Relaxed structures: P63/mmc C(0001) on Pbcm CaNb2O4(011)

12 cells of C(0001) on 1 of CaNb2O4(011), with [11-20] along [100]; the film is strained by +3.7% and +2.8% in the plane and +0.4% along its normal. The learned potential PET-MAD placed the film on the substrate, for up to three pairs of terminations. DFT then relaxed up to 6 Å on each side of the interface, with the rest of the substrate held and the rest of the film rigid, and the same atoms of each slab alone.

The interface (96 C, 18 Ca, 36 Nb and 72 O atoms), relaxed in r2SCAN+rVV10:
222
Lattice="5.0485 0 0 0 13.2335 0 0 0 50.4" pbc="T T F"
Nb 1.052 8.273 7.206
O 2.551 9.468 7.46
O 2.396 2.607 7.557
O 4.961 6.601 7.675
O 0.094 13.199 7.862
Ca 4.145 11.046 8.174
Ca 3.916 4.113 8.346
Nb 1.603 1.139 8.378
Nb 3.308 7.687 8.399
O 0.011 8.864 8.921
O 2.511 5.844 9.041
O 2.623 12.652 8.958
O 0.068 2.28 9.081
Nb 0.798 6.939 9.629
Nb 4.295 0.459 9.713
O 2.594 1.583 10.2
O 2.465 8.124 10.228
O 0.041 11.792 10.302
O 5.008 5.131 10.363
Nb 1.746 12.972 10.937
Ca 0.986 2.998 11.02
Nb 3.324 6.325 10.958
Ca 0.951 9.709 10.979
O 5.015 7.542 11.517
O 0.053 0.903 11.606
O 2.48 4.555 11.701
O 2.567 11.141 11.656
Nb 4.241 12.262 12.232
Nb 0.813 5.731 12.277
O 2.592 0.203 12.818
O 2.487 6.858 12.837
O 5.01 3.856 12.957
O 0.039 10.449 13.005
Ca 4.082 8.311 13.55
Ca 4.082 1.771 13.588
Nb 3.311 5.041 13.569
Nb 1.738 11.658 13.569
O 0.039 12.867 14.132
O 5.01 6.226 14.181
O 2.487 3.224 14.301
O 2.592 9.879 14.319
Nb 0.804 4.359 14.858
Nb 4.245 11.056 14.897
O 2.457 5.536 15.435
O 2.561 12.191 15.454
O 5.01 2.548 15.623
O 0.039 9.188 15.574
Ca 0.966 0.41 16.167
Nb 3.311 3.757 16.186
Ca 0.966 7.104 16.205
Nb 1.738 10.373 16.186
O 5.01 4.966 16.749
O 0.039 11.559 16.798
O 2.457 1.978 16.937
O 2.561 8.556 16.918
Nb 0.804 3.154 17.514
Nb 4.245 9.691 17.475
O 2.487 4.289 18.071
O 2.592 10.868 18.052
O 5.01 1.287 18.191
O 0.039 7.88 18.24
Nb 3.311 2.472 18.803
Ca 4.082 5.742 18.784
Nb 1.738 9.089 18.803
Ca 4.082 12.436 18.822
O 5.01 3.657 19.415
O 0.039 10.298 19.366
O 2.487 0.655 19.535
O 2.592 7.31 19.554
Nb 0.804 1.79 20.092
Nb 4.245 8.486 20.131
O 2.457 2.966 20.669
O 2.561 9.621 20.688
O 0.039 6.619 20.808
O 5.01 13.212 20.857
Nb 3.311 1.188 21.42
Ca 0.966 4.534 21.439
Nb 1.738 7.804 21.42
Ca 0.966 11.074 21.401
O 5.01 2.397 21.983
O 0.039 8.989 22.032
O 2.561 5.987 22.152
O 2.457 12.642 22.171
Nb 0.804 0.585 22.748
Nb 4.245 7.122 22.709
O 2.487 1.72 23.305
O 2.592 8.299 23.287
O 5.01 11.951 23.425
O 0.039 5.311 23.474
Ca 4.082 3.173 24.018
Nb 1.738 6.52 24.037
Nb 3.311 13.136 24.037
Ca 4.082 9.867 24.056
O 5.01 1.088 24.649
O 0.039 7.729 24.6
O 2.592 4.741 24.788
O 2.487 11.319 24.769
Nb 0.807 12.445 25.329
Nb 4.237 5.92 25.363
O 2.468 0.393 25.891
O 2.55 7.038 25.942
O 0.041 4.061 26.018
O 5.019 10.633 26.082
Ca 0.999 1.924 26.598
Nb 3.325 11.861 26.649
Nb 1.736 5.218 26.658
Ca 0.953 8.477 26.712
O 5.016 13.057 27.231
O 0.023 6.361 27.275
O 2.557 3.4 27.377
O 2.467 10.089 27.354
Nb 4.271 4.484 27.902
Nb 0.803 11.237 27.976
O 0.117 2.69 28.513
O 2.519 12.362 28.55
O 2.623 5.519 28.645
O 5.015 9.323 28.671
Nb 1.572 3.829 29.241
Nb 3.319 10.501 29.194
Ca 4.033 0.695 29.398
Ca 4.079 7.198 29.568
O 0.027 5.005 29.675
O 2.466 8.748 29.749
O 2.595 2.421 29.845
O 4.928 11.643 29.806
Nb 0.95 9.905 30.524
C 2.139 6.063 32.445
C 0.879 6.794 32.449
C 2.148 0.205 32.513
C 4.684 0.2 32.496
C 2.148 1.668 32.532
C 4.675 1.67 32.506
C 0.889 2.4 32.508
C 3.41 2.402 32.527
C 0.882 3.865 32.475
C 3.414 3.862 32.499
C 2.147 4.601 32.455
C 4.668 4.598 32.49
C 4.669 6.064 32.468
C 3.403 6.808 32.464
C 0.874 8.268 32.47
C 3.399 8.266 32.498
C 2.14 9.023 32.53
C 4.647 9.002 32.488
C 2.166 10.491 32.525
C 4.67 10.488 32.533
C 0.893 11.234 32.498
C 3.422 11.236 32.506
C 0.894 12.714 32.5
C 3.415 12.695 32.498
C 2.186 0.168 35.847
C 4.712 0.168 35.847
C 0.925 0.904 35.848
C 3.449 0.901 35.847
C 0.923 2.374 35.85
C 2.186 3.108 35.849
C 4.709 3.108 35.849
C 2.184 4.579 35.842
C 4.709 4.579 35.843
C 0.922 5.314 35.84
C 3.447 5.314 35.84
C 0.922 6.784 35.839
C 3.447 6.785 35.84
C 2.184 7.519 35.841
C 4.709 7.519 35.839
C 2.184 8.99 35.84
C 4.709 8.99 35.839
C 0.922 9.725 35.842
C 3.446 9.725 35.841
C 0.924 11.195 35.846
C 3.448 11.196 35.844
C 2.185 11.931 35.846
C 4.711 11.931 35.846
C 3.447 2.372 35.85
C 0.931 0.806 39.232
C 3.455 0.806 39.232
C 2.193 1.541 39.232
C 4.717 1.541 39.232
C 2.193 3.012 39.232
C 4.717 3.012 39.232
C 0.931 3.747 39.232
C 3.455 3.747 39.232
C 0.931 5.217 39.232
C 3.455 5.217 39.232
C 2.193 5.952 39.232
C 4.717 5.952 39.232
C 2.193 7.423 39.232
C 4.717 7.423 39.232
C 0.931 8.158 39.232
C 3.455 8.158 39.232
C 0.931 9.628 39.232
C 3.455 9.628 39.232
C 2.193 10.364 39.232
C 4.717 10.364 39.232
C 2.193 11.834 39.232
C 4.717 11.834 39.232
C 0.931 12.569 39.232
C 3.455 12.569 39.232
C 2.176 0.047 42.822
C 4.7 0.047 42.822
C 0.913 0.783 42.822
C 3.438 0.783 42.822
C 0.913 2.253 42.822
C 3.438 2.253 42.822
C 2.176 2.988 42.822
C 4.7 2.988 42.822
C 2.176 4.458 42.822
C 4.7 4.458 42.822
C 0.913 5.194 42.822
C 3.438 5.194 42.822
C 0.913 6.664 42.822
C 3.438 6.664 42.822
C 2.176 7.4 42.822
C 4.7 7.4 42.822
C 2.176 8.869 42.822
C 4.7 8.869 42.822
C 0.913 9.605 42.822
C 3.438 9.605 42.822
C 0.913 11.075 42.822
C 3.438 11.075 42.822
C 2.176 11.811 42.822
C 4.7 11.811 42.822

The strained slab of P63/mmc C(0001) alone (96 C atoms), relaxed in r2SCAN+rVV10:
96
Lattice="5.0485 0 0 0 13.2335 0 0 0 24" pbc="T T F"
C 1.052 0.799 6.705
C 3.577 0.799 6.705
C 2.315 1.534 6.706
C 4.839 1.534 6.706
C 2.314 3.004 6.705
C 4.838 3.004 6.705
C 1.052 3.74 6.706
C 3.576 3.74 6.706
C 1.052 5.21 6.705
C 3.576 5.21 6.705
C 2.314 5.946 6.706
C 4.838 5.946 6.706
C 2.314 7.416 6.705
C 4.838 7.416 6.705
C 1.052 8.151 6.706
C 3.576 8.151 6.706
C 1.052 9.621 6.705
C 3.576 9.621 6.705
C 2.314 10.357 6.706
C 4.838 10.357 6.706
C 2.314 11.827 6.705
C 4.838 11.827 6.705
C 1.052 12.562 6.706
C 3.576 12.562 6.706
C 2.327 0.065 10.243
C 4.851 0.065 10.243
C 1.065 0.801 10.241
C 3.589 0.801 10.241
C 1.065 2.271 10.243
C 3.59 2.271 10.243
C 2.328 3.006 10.241
C 4.852 3.007 10.241
C 2.327 4.476 10.243
C 4.851 4.476 10.243
C 1.065 5.212 10.241
C 3.589 5.212 10.241
C 1.063 6.682 10.243
C 3.587 6.682 10.243
C 2.325 7.418 10.241
C 4.849 7.418 10.241
C 2.325 8.887 10.243
C 4.849 8.887 10.243
C 1.062 9.623 10.241
C 3.587 9.623 10.241
C 1.063 11.093 10.243
C 3.587 11.093 10.243
C 2.325 11.829 10.241
C 4.849 11.829 10.241
C 1.063 0.812 13.764
C 3.588 0.812 13.764
C 2.326 1.547 13.764
C 4.85 1.547 13.764
C 2.325 3.018 13.764
C 4.85 3.018 13.764
C 1.064 3.753 13.764
C 3.588 3.753 13.764
C 1.063 5.223 13.764
C 3.588 5.223 13.764
C 2.326 5.958 13.764
C 4.85 5.958 13.764
C 2.325 7.429 13.764
C 4.85 7.429 13.764
C 1.064 8.164 13.764
C 3.588 8.164 13.764
C 1.063 9.634 13.764
C 3.588 9.634 13.764
C 2.326 10.37 13.764
C 4.85 10.37 13.764
C 2.325 11.84 13.764
C 4.85 11.84 13.764
C 1.064 12.575 13.764
C 3.588 12.575 13.764
C 2.308 0.053 17.354
C 4.833 0.053 17.354
C 1.046 0.789 17.353
C 3.571 0.789 17.353
C 1.046 2.259 17.354
C 3.571 2.259 17.354
C 2.308 2.994 17.353
C 4.833 2.994 17.353
C 2.308 4.464 17.354
C 4.833 4.464 17.354
C 1.046 5.2 17.353
C 3.571 5.2 17.353
C 1.046 6.67 17.354
C 3.571 6.67 17.354
C 2.308 7.405 17.353
C 4.833 7.405 17.353
C 2.308 8.875 17.354
C 4.833 8.875 17.354
C 1.046 9.611 17.353
C 3.571 9.611 17.353
C 1.046 11.081 17.354
C 3.571 11.081 17.354
C 2.308 11.817 17.353
C 4.833 11.817 17.353

The interface (96 C, 18 Ca, 36 Nb and 72 O atoms), relaxed in r2SCAN+rVV10:
222
Lattice="5.0485 0 0 0 13.2335 0 0 0 50.4" pbc="T T F"
Nb 4.106 1.458 7.091
O 2.727 2.743 7.419
O 2.933 9.247 7.443
O 0.102 13.082 7.753
O 4.852 6.518 7.868
Ca 4.219 10.898 8.219
Nb 1.803 0.999 8.329
Ca 4.03 4.421 8.369
Nb 3.43 7.769 8.42
O 0.068 2.232 8.82
O 2.456 5.955 8.996
O 4.973 8.839 9.135
O 2.637 12.461 9.09
Nb 4.286 0.411 9.681
Nb 0.741 6.956 9.683
O 2.596 1.554 10.188
O 2.418 8.133 10.189
O 0.065 11.79 10.344
O 4.994 5.129 10.392
Ca 0.961 2.989 10.939
Nb 3.298 6.341 10.975
Ca 0.959 9.71 11.012
Nb 1.765 12.951 10.967
O 0.058 0.911 11.579
O 5.005 7.534 11.565
O 2.461 4.544 11.707
O 2.582 11.137 11.702
Nb 0.806 5.721 12.299
Nb 4.25 12.267 12.256
O 2.592 0.203 12.837
O 2.487 6.858 12.856
O 5.01 3.856 12.976
O 0.039 10.449 13.025
Ca 4.082 1.771 13.607
Nb 3.311 5.041 13.588
Ca 4.082 8.311 13.569
Nb 1.738 11.658 13.588
O 5.01 6.226 14.2
O 0.039 12.867 14.151
O 2.487 3.224 14.32
O 2.592 9.879 14.339
Nb 0.804 4.359 14.877
Nb 4.245 11.056 14.916
O 2.457 5.536 15.454
O 2.561 12.191 15.473
O 5.01 2.548 15.642
O 0.039 9.188 15.593
Ca 0.966 0.41 16.186
Nb 3.311 3.757 16.205
Ca 0.966 7.104 16.224
Nb 1.738 10.373 16.205
O 5.01 4.966 16.768
O 0.039 11.559 16.817
O 2.561 8.556 16.937
O 2.457 1.978 16.956
Nb 0.804 3.154 17.533
Nb 4.245 9.691 17.494
O 2.487 4.289 18.09
O 2.592 10.868 18.072
O 5.01 1.287 18.21
O 0.039 7.88 18.259
Nb 3.311 2.472 18.822
Ca 4.082 5.742 18.803
Nb 1.738 9.089 18.822
Ca 4.082 12.436 18.841
O 5.01 3.657 19.434
O 0.039 10.298 19.386
O 2.487 0.655 19.554
O 2.592 7.31 19.573
Nb 0.804 1.79 20.111
Nb 4.245 8.486 20.151
O 2.457 2.966 20.689
O 2.561 9.621 20.707
O 0.039 6.619 20.828
O 5.01 13.212 20.876
Nb 3.311 1.188 21.439
Nb 1.738 7.804 21.439
Ca 0.966 11.074 21.42
Ca 0.966 4.534 21.458
O 5.01 2.397 22.003
O 0.039 8.989 22.051
O 2.561 5.987 22.171
O 2.457 12.642 22.19
Nb 4.245 7.122 22.728
Nb 0.804 0.585 22.768
O 2.487 1.72 23.325
O 2.592 8.299 23.306
O 5.01 11.951 23.445
O 0.039 5.311 23.493
Ca 4.082 3.173 24.038
Nb 1.738 6.52 24.057
Ca 4.082 9.867 24.075
Nb 3.311 13.136 24.057
O 0.039 7.729 24.62
O 5.01 1.088 24.668
O 2.592 4.741 24.807
O 2.487 11.319 24.788
Nb 0.802 12.464 25.339
Nb 4.249 5.909 25.39
O 2.447 0.4 25.937
O 2.569 7.048 25.933
O 0.049 4.032 26.056
O 5 10.662 26.076
Nb 1.748 5.236 26.678
Ca 0.959 8.452 26.652
Nb 3.294 11.846 26.668
Ca 0.947 1.961 26.754
O 4.989 13.029 27.248
O 0.046 6.402 27.297
O 2.556 3.424 27.412
O 2.409 10.061 27.424
Nb 4.27 4.527 27.963
Nb 0.744 11.225 27.96
O 4.963 9.363 28.495
O 2.64 5.72 28.552
O 2.462 12.204 28.66
O 0.07 2.701 28.793
Nb 3.443 10.39 29.199
Nb 1.776 3.937 29.279
Ca 4.033 0.539 29.422
Ca 4.206 7.22 29.513
O 4.896 11.634 29.729
O 0.102 5.081 29.793
O 2.649 2.239 29.901
O 2.756 8.86 29.94
Nb 4.133 3.456 30.632
C 1.694 0.421 32.579
C 4.222 0.404 32.556
C 1.7 1.877 32.621
C 4.229 1.881 32.574
C 0.454 2.615 32.61
C 0.43 4.101 32.647
C 2.933 4.1 32.636
C 4.207 4.842 32.609
C 1.679 4.85 32.621
C 1.682 6.308 32.619
C 4.205 6.324 32.606
C 0.418 7.047 32.611
C 2.946 7.049 32.632
C 0.422 8.517 32.63
C 1.686 9.246 32.646
C 4.209 9.246 32.645
C 1.687 10.709 32.614
C 4.216 10.711 32.612
C 0.43 11.443 32.605
C 2.953 11.444 32.579
C 0.433 12.909 32.575
C 2.958 12.91 32.558
C 2.956 2.632 32.655
C 2.946 8.514 32.66
C 0.525 1.069 35.967
C 3.051 1.067 35.966
C 1.789 1.801 35.969
C 4.311 1.804 35.969
C 1.787 3.273 35.97
C 4.312 3.275 35.97
C 0.526 4.009 35.974
C 3.048 4.008 35.972
C 0.524 5.48 35.978
C 3.048 5.479 35.977
C 1.786 6.214 35.978
C 4.31 6.214 35.976
C 1.786 7.685 35.981
C 4.311 7.685 35.98
C 0.524 8.42 35.981
C 3.049 8.419 35.982
C 0.525 9.891 35.977
C 3.05 9.89 35.977
C 1.788 10.624 35.977
C 4.311 10.626 35.976
C 1.787 12.095 35.971
C 4.313 12.097 35.97
C 0.526 12.832 35.968
C 3.049 12.829 35.968
C 1.819 0.335 39.361
C 4.343 0.335 39.361
C 1.819 1.805 39.36
C 4.343 1.805 39.36
C 0.557 2.541 39.361
C 3.081 2.541 39.361
C 0.557 4.011 39.36
C 3.081 4.011 39.36
C 1.819 4.746 39.361
C 4.343 4.746 39.361
C 1.819 6.216 39.36
C 4.343 6.216 39.36
C 0.557 6.952 39.361
C 3.081 6.952 39.361
C 0.557 8.422 39.36
C 3.081 8.422 39.36
C 1.819 9.157 39.361
C 4.343 9.157 39.361
C 1.819 10.628 39.36
C 4.343 10.628 39.36
C 0.557 11.363 39.361
C 3.081 11.363 39.361
C 0.557 12.833 39.36
C 3.081 12.833 39.36
C 0.54 1.046 42.95
C 3.064 1.046 42.95
C 1.802 1.782 42.95
C 4.326 1.782 42.95
C 1.802 3.252 42.95
C 4.326 3.252 42.95
C 0.54 3.988 42.95
C 3.064 3.988 42.95
C 0.54 5.458 42.95
C 3.064 5.458 42.95
C 1.802 6.193 42.95
C 4.326 6.193 42.95
C 1.802 7.663 42.95
C 4.326 7.663 42.95
C 0.54 8.399 42.95
C 3.064 8.399 42.95
C 0.54 9.869 42.95
C 3.064 9.869 42.95
C 1.802 10.604 42.95
C 4.326 10.604 42.95
C 1.802 12.074 42.95
C 4.326 12.074 42.95
C 0.54 12.81 42.95
C 3.064 12.81 42.95

The interface (96 C, 18 Ca, 36 Nb and 72 O atoms), relaxed in r2SCAN+rVV10:
222
Lattice="5.0485 0 0 0 13.2335 0 0 0 50.4" pbc="T T F"
O 2.546 7.026 6.774
Nb 1.136 8.08 7.374
O 2.453 9.438 7.916
O 4.996 6.479 8.008
O 0.028 13.004 8.046
Ca 4.07 10.926 8.544
Ca 4.182 4.378 8.631
Nb 3.335 7.606 8.623
Nb 1.463 0.903 8.69
O 5.025 8.792 9.091
O 0.112 2.355 9.162
O 2.52 5.774 9.348
O 2.589 12.517 9.304
Nb 4.222 0.464 9.889
Nb 0.819 6.921 9.913
O 2.527 1.562 10.396
O 2.486 8.107 10.472
O 0.034 11.787 10.581
O 5.032 5.116 10.654
Nb 3.337 6.323 11.233
Ca 0.966 9.692 11.209
Nb 1.741 12.951 11.227
Ca 0.973 2.989 11.253
O 0.029 0.912 11.817
O 5.034 7.545 11.785
O 2.559 11.141 11.931
O 2.481 4.543 11.97
Nb 4.241 12.265 12.496
Nb 0.822 5.726 12.555
O 2.592 0.203 13.085
O 2.487 6.858 13.104
O 5.01 3.856 13.224
O 0.039 10.449 13.273
Nb 3.311 5.041 13.836
Ca 4.082 8.311 13.817
Nb 1.738 11.658 13.836
Ca 4.082 1.771 13.854
O 5.01 6.226 14.447
O 0.039 12.867 14.399
O 2.487 3.224 14.568
O 2.592 9.879 14.586
Nb 0.804 4.359 15.125
Nb 4.245 11.056 15.164
O 2.457 5.536 15.702
O 2.561 12.191 15.721
O 0.039 9.188 15.841
O 5.01 2.548 15.89
Ca 0.966 0.41 16.434
Nb 3.311 3.757 16.453
Ca 0.966 7.104 16.472
Nb 1.738 10.373 16.453
O 5.01 4.966 17.016
O 0.039 11.559 17.065
O 2.457 1.978 17.203
O 2.561 8.556 17.185
Nb 4.245 9.691 17.742
Nb 0.804 3.154 17.781
O 2.487 4.289 18.338
O 2.592 10.868 18.319
O 5.01 1.287 18.458
O 0.039 7.88 18.507
Nb 3.311 2.472 19.07
Ca 4.082 5.742 19.051
Nb 1.738 9.089 19.07
Ca 4.082 12.436 19.089
O 0.039 10.298 19.633
O 5.01 3.657 19.682
O 2.487 0.655 19.802
O 2.592 7.31 19.821
Nb 0.804 1.79 20.359
Nb 4.245 8.486 20.398
O 2.457 2.966 20.936
O 2.561 9.621 20.955
O 0.039 6.619 21.075
O 5.01 13.212 21.124
Nb 3.311 1.188 21.687
Ca 0.966 4.534 21.706
Nb 1.738 7.804 21.687
Ca 0.966 11.074 21.668
O 5.01 2.397 22.25
O 0.039 8.989 22.299
O 2.561 5.987 22.419
O 2.457 12.642 22.438
Nb 0.804 0.585 23.015
Nb 4.245 7.122 22.976
O 2.487 1.72 23.572
O 2.592 8.299 23.554
O 0.039 5.311 23.741
O 5.01 11.951 23.692
Ca 4.082 3.173 24.285
Nb 1.738 6.52 24.304
Ca 4.082 9.867 24.323
Nb 3.311 13.136 24.304
O 5.01 1.088 24.916
O 0.039 7.729 24.867
O 2.487 11.319 25.036
O 2.592 4.741 25.055
Nb 0.815 12.457 25.585
Nb 4.231 5.909 25.654
O 2.466 0.409 26.15
O 2.537 7.037 26.195
O 5.038 10.629 26.344
O 5.044 4.038 26.353
Ca 0.962 1.958 26.932
Nb 1.713 5.229 26.931
Nb 3.346 11.867 26.879
Ca 0.945 8.469 26.979
O 5.036 13.062 27.489
O 5.036 6.402 27.556
O 2.486 10.08 27.605
O 2.521 3.426 27.728
Nb 0.843 11.25 28.222
Nb 4.172 4.521 28.306
O 2.559 12.435 28.699
O 2.56 5.729 28.802
O 0.236 2.589 29.051
O 0.028 9.378 29.089
Nb 3.355 10.578 29.44
Nb 1.502 4.05 29.5
Ca 4.212 0.553 29.643
Ca 4.044 7.25 29.785
O 0.08 5.235 30.053
O 5.033 11.73 30.074
O 2.523 8.894 30.207
Nb 1.068 10.114 30.911
O 2.536 11.354 30.992
C 0.836 3.754 32.916
C 3.364 3.758 32.926
C 2.096 4.497 32.896
C 4.626 4.489 32.922
C 2.096 5.963 32.904
C 4.624 5.958 32.919
C 0.834 6.692 32.917
C 3.362 6.706 32.932
C 4.622 1.548 33.005
C 2.1 1.551 33.019
C 0.835 2.282 32.968
C 3.363 2.294 32.976
C 0.834 8.168 32.97
C 3.358 8.165 33.017
C 4.614 8.905 33.033
C 2.1 0.089 33.126
C 4.628 0.08 33.106
C 2.1 8.916 33.088
C 4.606 10.379 33.149
C 0.843 12.589 33.147
C 2.107 10.368 33.244
C 0.836 11.116 33.166
C 3.364 12.577 33.193
C 3.366 11.122 33.264
C 0.874 0.612 36.411
C 3.396 0.612 36.411
C 2.135 1.349 36.401
C 4.66 1.344 36.4
C 2.136 2.819 36.384
C 4.659 2.815 36.383
C 0.872 3.551 36.377
C 3.399 3.553 36.376
C 0.869 5.022 36.37
C 3.39 5.023 36.37
C 2.129 5.761 36.37
C 4.654 5.755 36.37
C 2.131 7.231 36.384
C 4.654 7.226 36.383
C 0.867 7.962 36.39
C 3.394 7.964 36.389
C 0.87 9.433 36.41
C 3.391 9.434 36.411
C 2.13 10.172 36.419
C 4.655 10.166 36.418
C 2.136 11.642 36.425
C 4.661 11.637 36.422
C 0.873 12.374 36.421
C 3.4 12.375 36.421
C 2.141 1.32 39.775
C 4.666 1.32 39.775
C 0.88 2.055 39.775
C 3.404 2.055 39.775
C 0.879 3.525 39.775
C 3.404 3.525 39.775
C 2.142 4.261 39.775
C 4.666 4.261 39.775
C 2.141 5.731 39.775
C 4.666 5.731 39.775
C 0.88 6.466 39.775
C 3.404 6.466 39.775
C 0.879 7.936 39.775
C 3.404 7.936 39.775
C 2.142 8.672 39.775
C 4.666 8.672 39.775
C 2.141 10.142 39.775
C 4.666 10.142 39.775
C 0.88 10.877 39.775
C 3.404 10.877 39.775
C 0.879 12.348 39.775
C 3.404 12.348 39.775
C 2.142 13.083 39.775
C 4.666 13.083 39.775
C 0.862 0.561 43.365
C 3.386 0.561 43.365
C 2.124 1.296 43.364
C 4.649 1.296 43.364
C 2.124 2.766 43.365
C 4.649 2.766 43.365
C 0.862 3.502 43.364
C 3.386 3.502 43.364
C 0.862 4.972 43.365
C 3.386 4.972 43.365
C 2.124 5.708 43.364
C 4.649 5.708 43.364
C 2.124 7.178 43.365
C 4.649 7.178 43.365
C 0.862 7.913 43.364
C 3.386 7.913 43.364
C 0.862 9.383 43.365
C 3.386 9.383 43.365
C 2.124 10.119 43.364
C 4.649 10.119 43.364
C 2.124 11.589 43.365
C 4.649 11.589 43.365
C 0.862 12.324 43.364
C 3.386 12.324 43.364

The slab of Pbcm CaNb2O4(011) alone (18 Ca, 36 Nb and 72 O atoms), relaxed in r2SCAN+rVV10:
126
Lattice="5.0485 0 0 0 13.2335 0 0 0 38.4" pbc="T T F"
O 2.546 7.026 6.906
Nb 1.136 8.08 7.507
O 2.453 9.438 8.048
O 4.996 6.479 8.141
O 0.028 13.004 8.179
Ca 4.07 10.926 8.677
Nb 1.463 0.903 8.823
Ca 4.182 4.378 8.763
Nb 3.335 7.606 8.756
O 5.025 8.792 9.223
O 0.112 2.355 9.294
O 2.589 12.517 9.436
O 2.52 5.774 9.481
Nb 4.222 0.464 10.022
Nb 0.819 6.921 10.046
O 2.527 1.562 10.528
O 2.486 8.107 10.604
O 0.034 11.787 10.713
O 5.032 5.116 10.786
Ca 0.966 9.692 11.341
Ca 0.973 2.989 11.386
Nb 3.337 6.323 11.366
Nb 1.741 12.951 11.359
O 0.029 0.912 11.949
O 5.034 7.545 11.918
O 2.481 4.543 12.102
O 2.559 11.141 12.063
Nb 4.241 12.265 12.628
Nb 0.822 5.726 12.687
O 2.592 0.203 13.217
O 2.487 6.858 13.236
O 5.01 3.856 13.356
O 0.039 10.449 13.405
Ca 4.082 8.311 13.949
Ca 4.082 1.771 13.987
Nb 3.311 5.041 13.968
Nb 1.738 11.658 13.968
O 0.039 12.867 14.531
O 5.01 6.226 14.58
O 2.487 3.224 14.7
O 2.592 9.879 14.719
Nb 0.804 4.359 15.257
Nb 4.245 11.056 15.296
O 2.457 5.536 15.835
O 2.561 12.191 15.853
O 5.01 2.548 16.022
O 0.039 9.188 15.973
Ca 0.966 0.41 16.566
Nb 3.311 3.757 16.585
Ca 0.966 7.104 16.604
Nb 1.738 10.373 16.585
O 5.01 4.966 17.148
O 0.039 11.559 17.197
O 2.457 1.978 17.336
O 2.561 8.556 17.317
Nb 0.804 3.154 17.913
Nb 4.245 9.691 17.874
O 2.487 4.289 18.471
O 2.592 10.868 18.452
O 5.01 1.287 18.591
O 0.039 7.88 18.639
Nb 3.311 2.472 19.202
Ca 4.082 5.742 19.183
Nb 1.738 9.089 19.202
Ca 4.082 12.436 19.221
O 5.01 3.657 19.814
O 0.039 10.298 19.766
O 2.487 0.655 19.934
O 2.592 7.31 19.953
Nb 0.804 1.79 20.491
Nb 4.245 8.486 20.531
O 2.457 2.966 21.069
O 2.561 9.621 21.088
O 0.039 6.619 21.208
O 5.01 13.212 21.256
Nb 3.311 1.188 21.82
Ca 0.966 4.534 21.838
Nb 1.738 7.804 21.82
Ca 0.966 11.074 21.801
O 5.01 2.397 22.383
O 0.039 8.989 22.431
O 2.561 5.987 22.552
O 2.457 12.642 22.57
Nb 0.804 0.585 23.148
Nb 4.245 7.122 23.109
O 2.487 1.72 23.705
O 2.592 8.299 23.686
O 5.01 11.951 23.825
O 0.039 5.311 23.873
Ca 4.082 3.173 24.418
Nb 1.738 6.52 24.437
Nb 3.311 13.136 24.437
Ca 4.082 9.867 24.456
O 5.01 1.088 25.049
O 0.039 7.729 25
O 2.592 4.741 25.187
O 2.487 11.319 25.169
Nb 0.817 12.456 25.718
Nb 4.232 5.913 25.779
O 2.47 0.4 26.294
O 2.544 7.042 26.322
O 5.043 4.046 26.465
O 5.036 10.643 26.478
Ca 0.977 1.974 27.014
Nb 1.713 5.237 27.046
Ca 0.974 8.504 27.078
Nb 3.34 11.855 27.052
O 5.034 13.073 27.605
O 5.04 6.413 27.678
O 2.522 3.428 27.81
O 2.505 10.085 27.811
Nb 4.167 4.508 28.423
Nb 0.842 11.264 28.358
O 2.561 5.718 28.914
O 2.57 12.422 28.928
O 0.218 2.616 29.104
O 5.037 9.414 29.075
Ca 4.229 0.585 29.643
Nb 1.511 4.04 29.586
Ca 4.047 7.286 29.746
Nb 3.392 10.576 29.715
O 0.103 5.217 30.192
O 5.032 11.759 30.207
O 2.368 8.727 30.338
Nb 1.064 10.049 30.871
O 2.42 11.155 31.493
